Relaxed structures: amorphous As27Ge18Te45.1Se9.9

A learned potential made each cell by melting and quenching, and set its density. DFT then relaxed only the atoms.

A cell of the glass (As22Ge15Se8Te37), relaxed in r2SCAN-D3:
82
Lattice="13.8852 0 0 0 13.8852 0 0 0 13.8852" pbc="T T T"
Te 13.354 7.616 0.036
Se 3.388 7.222 0.215
Te 6.112 13.691 0.51
As 1.78 5.482 0.619
Te 2.698 11.012 0.72
Ge 0.232 11.689 0.761
Te 3.495 3.483 0.894
As 11.091 10.134 1.034
Te 0.583 0.311 1.124
As 10.878 7.586 1.235
Ge 11.998 1.066 1.484
Te 7.975 6.971 1.917
Ge 3.002 8.759 2.032
Te 9.04 11.462 2.072
Te 12.909 3.319 2.441
As 10.642 4.731 2.427
Te 8.287 1.606 2.483
Se 12.769 10.911 2.56
Se 5.222 9.283 2.776
Ge 10.191 13.704 2.935
Te 5.156 4.758 3.42
Te 1.091 7.805 3.538
As 2.82 1.451 3.591
Te 11.545 6.769 3.794
As 3.331 12.968 4.085
Te 9.279 3.427 4.266
Te 5.869 13.034 4.534
As 0.813 0.828 4.999
Ge 5.501 8.861 5.09
As 4.133 2.897 5.169
As 1.994 4.148 5.287
As 8.576 6.622 5.397
Te 9.891 13.507 5.612
Te 5.848 6.25 5.747
As 7.487 10.307 5.66
Ge 1.978 8.085 5.982
As 2.106 12.902 6.231
Se 3.697 9.673 6.369
Te 12.375 12.625 6.546
Te 12.407 3.352 6.609
Se 8.934 8.605 6.668
As 0.975 2.489 6.807
Ge 5.94 13.632 7.074
Te 2.547 5.831 7.198
Te 7.545 1.892 7.348
Te 9.233 4.845 7.272
Te 0.18 9.354 7.403
Te 3.53 0.511 7.824
Te 6.701 11.253 8.02
Te 5.637 3.441 8.789
Te 6.074 7.731 8.997
Ge 11.718 12.136 9.062
Ge 12.283 3.879 9.176
Se 10.977 9.871 9.195
Te 12.623 6.427 9.288
As 9.37 5.851 9.723
Te 1.23 8.367 9.77
Te 9.693 13.547 9.89
Ge 6.913 5.427 10.05
Se 13.751 2.372 10.235
Te 3.169 10.398 10.248
As 10.127 3.51 10.328
Te 0.101 12.456 10.34
Te 6.137 0.056 10.511
Ge 8.845 9.855 10.521
Te 3.109 4.358 10.863
As 4.498 8.291 10.986
Ge 12.503 8.36 11.401
As 9.415 11.914 11.943
As 1.004 5.408 12.125
Te 9.827 7.96 12.313
As 13.59 3.239 12.446
As 6.003 5.358 12.381
Ge 7.002 12.284 12.353
Ge 5.669 1.651 12.531
As 3.267 2.296 12.472
Te 12.586 11.232 12.49
As 11.151 3.849 12.609
Te 5.983 9.564 12.834
Se 7.318 3.398 12.917
Te 10.772 1.266 13.038
Ge 7.455 7.262 13.356

A cell of the glass (As22Ge14Se8Te36), relaxed in r2SCAN-D3:
80
Lattice="13.7715 0 0 0 13.7715 0 0 0 13.7715" pbc="T T T"
Te 9.668 1.295 0.224
Ge 8.826 6.921 0.568
As 7.805 10.877 0.562
Te 0.309 11.954 0.736
Te 6.35 6.314 0.805
Te 13.207 2.05 1.241
As 2.001 2.887 1.173
Te 0.099 5.921 1.274
Ge 2.783 6.59 1.285
Te 12.888 8.548 1.274
As 7.627 0.43 1.629
Te 6.96 3.21 1.675
Te 3.059 9.104 1.722
Te 11.792 12.044 2.298
As 7.108 9.73 2.664
Se 3.034 1.512 2.828
Te 9.735 7.346 2.986
Se 3.669 5.494 3.158
Te 10.439 3.341 3.411
Te 5.409 11.628 3.459
As 1.568 8.806 3.894
Te 9.049 10.911 4.041
Ge 1.036 1.775 4.22
Te 7.499 6.101 4.151
As 1.563 6.202 4.259
Te 9.163 1.319 4.829
Ge 12.521 12.301 4.845
Te 1.349 12.857 4.944
As 12.261 4.099 5.241
Te 12.372 6.718 5.482
As 7.043 11.671 5.604
Te 3.415 9.143 5.751
Se 12.601 10.174 5.946
Te 5.16 1.096 5.981
Ge 11.028 0.077 6.169
Te 1.615 3.28 6.366
Ge 2.8 6.688 6.377
Ge 9.193 8.471 6.358
Te 5.095 5.465 6.726
Te 8.62 5.83 6.686
Te 6.734 9.433 6.966
As 10.819 3.482 7.139
As 12.568 1.696 7.174
Ge 4.034 3.111 7.255
Te 4.458 12.621 7.449
Ge 1.797 12.54 7.553
Te 9.634 12.314 7.708
As 13.123 7.001 8.056
Ge 11.501 10.564 8.056
As 1.223 10.252 8.34
Se 1.605 6.169 8.395
Se 10.205 8.715 8.68
Ge 11.865 4.914 8.828
Te 8.031 1.154 9.25
Te 1.414 0.575 9.416
As 6.631 3.368 9.444
As 12.577 1.216 9.585
Se 4.327 2.729 9.629
As 13.163 11.076 9.836
Te 9.732 5.839 10.057
Te 3.152 10.143 10.106
Se 13.066 3.473 10.353
Ge 4.179 12.634 10.518
Te 6.641 11.175 10.615
Te 12.66 8.735 10.932
Ge 7.793 13.441 11.381
As 9.39 3.718 11.622
As 6.964 4.352 11.689
Te 10.15 12.878 12.33
As 0.744 6.319 12.432
Te 2.252 1.532 12.672
Se 3.11 5.945 12.776
As 0.659 8.829 12.869
As 13.672 0.404 13.01
Te 9.328 9.149 13.028
As 5.777 10.365 13.022
As 5.631 2.866 13.211
Ge 6.405 0.51 13.282
Te 4.355 12.566 13.49
Te 10.434 4.965 13.722

A cell of the glass (As22Ge15Se8Te37), relaxed in r2SCAN-D3:
82
Lattice="13.8852 0 0 0 13.8852 0 0 0 13.8852" pbc="T T T"
Se 3.459 12.38 0.232
As 5.79 12.029 0.681
Te 13.73 11.153 1.035
Ge 1.522 3.462 1.323
Ge 8.962 6.2 1.295
Te 6.371 6.386 1.643
Ge 0.344 7.148 1.664
Te 11.881 8.672 1.847
As 9.548 12.115 1.832
Ge 6.449 3.808 1.858
Te 13.121 4.66 1.879
Te 9.181 3.566 1.998
Te 3.238 5.285 2.036
As 4.337 0.826 2.414
Te 1.755 1.221 2.581
Ge 11.969 12.216 2.557
Te 3.481 9.146 2.692
Ge 5.161 11.113 2.954
Se 12.366 0.654 3.051
Se 10.032 7.222 3.097
Te 8.569 13.766 3.555
Ge 1.388 10.492 3.806
Te 5.517 2.615 3.99
Se 3.922 12.929 3.993
Te 0.298 7.949 4.391
As 10.681 1.035 4.667
Te 11.896 10.877 4.82
Te 6.805 10.48 4.89
As 4.577 7.068 4.986
Te 11.342 4.581 5.192
As 7.941 6.309 5.849
Te 1.301 0.495 5.948
Te 2.221 6.687 6.076
Ge 11.279 12.997 6.137
Ge 4.911 9.178 6.167
Te 2.768 10.852 6.44
Te 5.425 0.314 6.725
As 13.344 3.711 6.694
Se 9.288 8.034 6.748
Se 8.564 2.335 6.813
Ge 9.371 4.611 6.93
As 5.769 6.191 7.123
Te 3.075 3.412 7.541
Te 9.206 12.352 7.539
As 13.191 0.05 7.562
As 0.477 10.22 7.784
As 3.12 0.809 7.94
Te 13.3 6.037 7.885
As 6.624 2.153 8.239
Se 5.776 8.325 8.246
Te 12.294 2.261 8.641
As 11.648 9.001 8.827
As 10.36 5.211 9.112
As 9.567 7.562 9.127
Ge 13.837 12.234 9.266
Ge 10.246 10.957 9.487
Te 4.913 11.409 9.528
As 2.9 6.404 9.702
As 1.375 9.014 9.704
Te 4.214 4.081 9.974
As 0.72 5.187 10.031
Te 7.594 0.612 10.2
As 8.389 4.248 10.351
Se 1.586 12.902 10.846
Ge 2.747 10.775 10.868
Te 11.822 12.479 10.88
As 13.05 9.076 10.953
Te 8.191 10.33 10.979
Te 5.158 13.772 11.054
Te 13.179 6.594 11.729
Te 7.485 6.217 11.841
Te 10.2 3.179 11.898
Te 3.877 7.048 12.078
Te 2.201 3.223 12.69
As 9.829 6.715 12.874
Te 9.805 9.388 13.084
Te 5.665 9.715 13.307
As 3.079 10.049 13.261
Te 6.071 2.48 13.477
Ge 1.949 5.847 13.509
Te 9.821 13.654 13.569
Ge 8.658 2.11 13.707

A cell of the glass (As22Ge15Se8Te37), relaxed in r2SCAN-D3:
82
Lattice="13.8852 0 0 0 13.8852 0 0 0 13.8852" pbc="T T T"
Te 11.221 12.674 0.341
Te 10.659 5.63 0.368
Te 6.244 4.985 0.541
Ge 0.856 8.96 0.661
Te 3.112 2.62 0.778
Te 1.406 11.698 0.845
Ge 6.202 10.758 1.136
Te 3.72 5.26 1.698
Te 10.845 10.343 1.77
Te 7.521 12.889 1.849
Te 7.586 8.642 1.864
Te 9.103 2.053 2.053
Se 4.188 10.289 2.245
Ge 4.86 7.915 2.621
As 8.982 4.576 2.816
Te 13.269 9.765 2.892
Te 4.417 13.436 3.118
Te 0.391 5.781 3.354
Te 1.824 0.19 3.947
Te 5.514 1.996 3.873
Te 13.081 3.397 4.063
Te 6.935 5.006 4.309
Ge 10.661 4.345 4.542
Te 11.897 0.07 4.809
Se 10.884 6.692 4.984
Te 2.48 8.738 5.017
As 9.575 12.763 5.216
Te 5.132 8.11 5.308
Te 9.931 10.156 5.293
As 1.406 6.446 5.696
Te 3.605 3.901 6.091
As 5.961 12.692 6.172
Ge 2.754 0.078 6.333
As 4.958 1.382 6.42
Se 9.782 3.263 6.459
Se 3.83 11.824 6.697
Ge 7.607 4.284 6.808
As 13.508 7.812 6.844
As 11.943 5.937 7.005
Te 8.091 7.115 7.182
Ge 12.801 13.725 7.245
Te 13.449 11.233 7.579
Ge 10.928 10.582 7.668
Ge 9.554 12.603 7.723
Te 1.008 1.177 7.908
Te 7.154 12.037 8.486
Ge 10.32 6.974 8.575
Te 3.511 4.593 8.737
Te 6.237 2.12 8.766
Te 4.779 9.112 8.869
Te 10.939 0.509 8.962
Se 13.192 3.776 9.121
Te 0.588 7.766 9.261
As 7.176 8.249 9.456
Se 10.805 9.103 9.508
Ge 1.137 5.251 9.681
Te 4.623 0.321 10.143
As 9.616 3.593 10.103
As 6.195 6.181 10.443
As 3.956 7.329 10.613
As 2.567 1.874 10.741
As 9.575 6.008 10.719
Te 2.288 11.354 10.718
As 0.155 12.862 10.95
Ge 11.884 3.779 11.101
Te 8.602 0.354 11.919
As 11.768 6.095 11.911
As 8.297 2.953 12.085
Te 8.305 10.455 12.08
Te 1.481 5.14 12.249
As 3.605 3.543 12.285
As 1.427 0.526 12.462
As 5.924 11.389 12.647
Ge 6.406 6.977 12.74
Se 13.073 9.325 12.728
Se 4.463 8.322 12.861
As 3.102 12.6 12.886
Te 12.368 2.068 12.987
Ge 13.266 11.654 12.983
As 8.521 8.146 13.304
As 6.505 13.767 13.417
Ge 10.088 3.101 13.779

A cell of the glass (As22Ge14Se8Te36), relaxed in r2SCAN-D3:
80
Lattice="13.7715 0 0 0 13.7715 0 0 0 13.7715" pbc="T T T"
As 6.586 0.517 0.027
As 0.301 6.63 0.063
Te 11.866 0.77 0.357
Se 2.304 5.434 0.585
As 12.24 5.096 0.957
Te 9.138 2.874 1.156
Te 1.85 2.289 1.486
Ge 13.039 2.775 1.518
As 7.549 4.929 1.629
Ge 1.722 13.469 1.707
Te 5.579 7.659 1.776
Te 7.967 13.111 1.966
Te 9.351 9.272 2.217
Te 13.419 9.771 2.228
Te 4.181 12.966 2.492
Ge 11.586 7.702 2.669
Te 3.415 9.128 2.726
Te 5.751 3.353 2.806
Te 11.197 11.376 2.822
As 0.013 13.073 3.438
Se 12.084 2.341 3.699
As 2.645 5.19 3.9
Te 8.667 5.777 3.911
Se 0.277 5.656 3.953
Te 7.71 10.754 4.458
As 0.41 1.504 4.598
Ge 3.275 7.448 4.697
Te 3.768 0.709 4.752
Te 1.09 11.127 4.819
Ge 7.026 4.035 4.972
Te 11.677 8.543 5.384
Se 5.503 7.378 5.504
Se 8.169 2.111 5.762
Ge 13.573 6.779 6.028
Te 3.032 4.141 6.272
As 2.688 12.667 6.312
Ge 5.403 5.196 6.444
Te 6.537 12.471 6.427
As 9.648 7.415 6.631
Te 1.876 8.167 6.776
As 4.479 11.002 6.933
Te 13.17 0.816 6.973
Te 8.408 9.73 7.004
Te 12.632 5.309 7.952
As 1.726 0.434 8.093
Ge 7.735 2.235 8.087
Se 5.448 1.618 8.525
Ge 11.075 7.345 8.723
Se 9.193 0.504 8.84
Ge 5.908 5.205 8.84
Te 12.711 9.403 8.84
Se 8.157 4.389 9.009
Te 4.433 11.415 9.5
Te 5.94 7.665 9.638
As 4.371 3.427 9.65
As 1.059 12.366 9.68
Ge 3.42 8.836 9.879
Te 2.319 5.811 10.319
Te 12.267 12.82 10.262
As 7.535 13.262 10.308
Te 8.499 10.844 10.436
Te 11.041 3.28 10.839
As 10.878 6.684 11.178
As 13.743 8.95 11.227
Te 1.125 2.133 11.316
As 0.008 6.432 11.348
As 2.298 13.553 11.496
Ge 12.505 1.272 11.639
Te 5.081 3.295 12.172
As 8.605 0.329 12.408
Ge 3.804 5.614 12.49
Te 8.687 6.111 12.534
Te 11.473 8.839 12.543
Te 3.391 9.148 12.63
As 7.438 10.51 12.836
As 5.373 7.52 12.913
Te 5.344 12.101 12.996
Ge 10.453 4.283 13.187
Te 1.107 12.089 13.341
As 9.197 12.028 13.627

A cell of the glass (As22Ge15Se8Te37), relaxed in r2SCAN-D3:
82
Lattice="13.8852 0 0 0 13.8852 0 0 0 13.8852" pbc="T T T"
Se 1.198 11.36 0.071
Te 6.712 2.49 0.26
Se 10.745 12.114 0.282
Te 12.592 2.862 0.636
Ge 10.814 4.814 1.122
Te 11.823 7.25 1.468
As 6.243 13.246 1.46
As 13.602 12.578 1.588
As 2.586 0.727 1.851
As 9.161 11.447 2.011
Te 5.749 6.468 2.129
Te 5.61 10.647 2.091
Te 1.398 4.731 2.437
Te 5.226 2.979 2.5
As 12.612 10.487 2.506
As 8.44 13.777 2.526
As 8.288 6.386 2.92
Te 9.225 3.939 3.03
As 4.733 0.414 3.061
Ge 13.708 6.59 3.149
As 1.513 12.883 3.219
Te 11.841 1.039 3.546
Se 1.51 8.292 3.519
As 10.833 11.501 3.862
As 0 9.806 4.543
Te 6.716 10.538 4.646
Te 0.432 0.899 4.752
Te 9.876 9.225 4.842
Te 3.787 5.115 5.036
Te 8.036 13.765 5.15
Se 12.615 6.117 5.185
Te 7.77 6.388 5.495
As 5.804 8.155 5.493
Te 3.423 11.219 5.6
Ge 10.439 0.673 5.722
Ge 12.17 8.392 5.755
Te 5.734 3.628 6.348
As 0.861 11.337 6.324
As 10.56 3.038 6.423
Te 3.956 1.492 6.71
As 2.819 7.99 7.048
Te 1.984 5.519 7.071
Se 11.569 12.898 7.098
Te 12.837 2.669 7.699
Ge 1.006 9.45 7.927
Te 4.453 12.137 7.943
Te 6.564 8.483 7.983
Ge 9.647 11.438 8.131
Te 8.773 3.187 8.294
Te 12.45 8.619 8.375
Se 8.055 13.267 8.528
As 12.532 5.136 8.671
As 3.264 2.535 9.038
As 4.164 7.977 9.105
Ge 11.986 0.341 9.317
Ge 9.532 0.969 9.465
Se 2.025 0.568 9.736
As 3.996 10.373 9.825
Se 1.601 10.612 9.964
Te 5.715 2.436 10.11
Te 0.628 4.961 10.334
Te 11.28 11.637 10.378
Te 10.562 5.176 10.845
Ge 1.57 7.733 10.826
Te 8.91 8.324 11.207
Te 13.07 8.539 11.739
Te 7.512 10.693 11.713
Te 12.633 1.498 11.846
Te 8.935 1.013 12.032
Ge 1.345 1.151 11.971
Ge 9.489 12.328 12.145
Ge 12.754 5.965 12.159
Te 4.598 12.908 12.302
Ge 4.901 1.671 12.44
Te 2.707 3.259 12.75
Te 4.914 8.784 12.877
As 9.183 5.085 13.201
As 6.249 6.589 13.41
Te 2.432 7.687 13.365
Ge 2.402 13.374 13.572
As 8.582 7.443 13.68
Ge 0.544 4.739 13.752
